Relaxed structures: In0.125Ga0.875Sb/In0.0625Al0.9375As0.5625Sb0.4375 on GaSb(001)

Each layer is strained to the substrate's lattice, and an alloy is one quasirandom cell.

A superlattice of the two layers (Al22As15Ga20In6Sb33), relaxed in r2SCAN:
96
Lattice="8.6394 0 0 0 8.6394 0 0 0 35.7242" pbc="T T T"
Ga 0.02 4.255 0.731
Ga 4.304 4.329 0.744
Ga 4.323 8.635 0.729
In 8.631 0.081 0.769
Sb 6.485 4.386 2.235
Sb 2.159 4.302 2.318
Sb 6.377 8.562 2.348
Sb 2.253 0.013 2.384
Ga 2.196 2.174 3.91
In 6.45 2.187 3.92
Ga 6.469 6.445 3.886
Ga 2.17 6.461 3.874
Sb 0.002 6.475 5.421
Sb 4.316 6.457 5.438
Sb 0.09 2.156 5.503
Sb 4.233 2.168 5.561
Ga 0.014 4.334 7.001
Ga 4.303 4.342 7.017
Ga 0.013 8.618 7.001
Ga 4.304 8.605 7.016
Sb 2.168 4.334 8.541
Sb 6.468 4.321 8.522
Sb 6.482 8.633 8.54
Sb 2.154 8.619 8.561
Ga 2.173 2.173 10.068
Ga 6.462 2.17 10.075
Ga 2.171 6.462 10.072
Ga 6.462 6.465 10.077
Sb 0.003 2.242 11.581
Sb 4.311 2.15 11.645
Sb 0.014 6.396 11.558
Sb 4.297 6.485 11.625
Ga 0.021 4.336 13.189
Ga 4.304 4.33 13.16
In 0.037 8.623 13.201
Ga 4.276 8.624 13.195
Sb 6.465 4.399 14.666
Sb 6.385 8.539 14.742
Sb 2.182 4.322 14.755
Sb 2.245 8.638 14.893
In 6.46 2.164 16.313
Ga 6.434 6.455 16.321
Ga 2.199 2.205 16.367
Ga 2.202 6.434 16.374
Sb 8.612 6.391 17.823
Sb 0.072 2.24 17.921
Sb 4.264 2.161 17.998
Sb 4.344 6.465 17.954
Al 4.421 4.31 19.512
Al 8.531 4.341 19.508
In 0.01 8.607 19.521
Al 4.315 8.638 19.532
As 6.377 0.008 20.935
Sb 2.164 4.331 20.941
As 6.466 4.305 20.946
As 2.269 8.638 20.957
Al 6.378 6.505 22.243
Al 6.456 2.125 22.29
Al 2.277 6.599 22.341
Al 2.181 2.049 22.356
As 8.626 2.086 23.632
As 4.334 2.119 23.655
As 4.35 6.528 23.692
Sb 8.625 6.524 23.708
Al 4.324 4.311 24.892
Al 0 4.17 24.999
Al 4.339 0.023 25.073
Al 8.625 0.123 25.177
As 2.197 0.05 26.463
As 6.446 0.054 26.453
Sb 2.207 4.285 26.472
Sb 6.437 4.285 26.475
Al 2.182 6.599 27.847
Al 6.459 6.619 27.819
Al 6.351 2.037 27.939
Al 2.299 2.055 27.963
Sb 8.625 2.182 29.334
Sb 8.621 6.463 29.341
As 4.344 2.079 29.405
Sb 4.339 6.544 29.411
Al 4.422 4.191 30.736
Al 8.512 4.314 30.893
Al 4.334 0.117 30.952
In 8.632 0.011 31.064
Sb 2.211 4.29 32.222
As 6.401 4.287 32.257
As 6.339 0.041 32.432
As 2.303 0.061 32.408
Al 6.313 6.453 33.606
Al 2.328 6.554 33.64
Al 6.428 2.199 33.717
Al 2.199 2.123 33.788
Sb 0.003 6.41 34.925
As 8.62 2.249 34.987
As 4.33 2.176 35.129
As 4.317 6.472 35.099
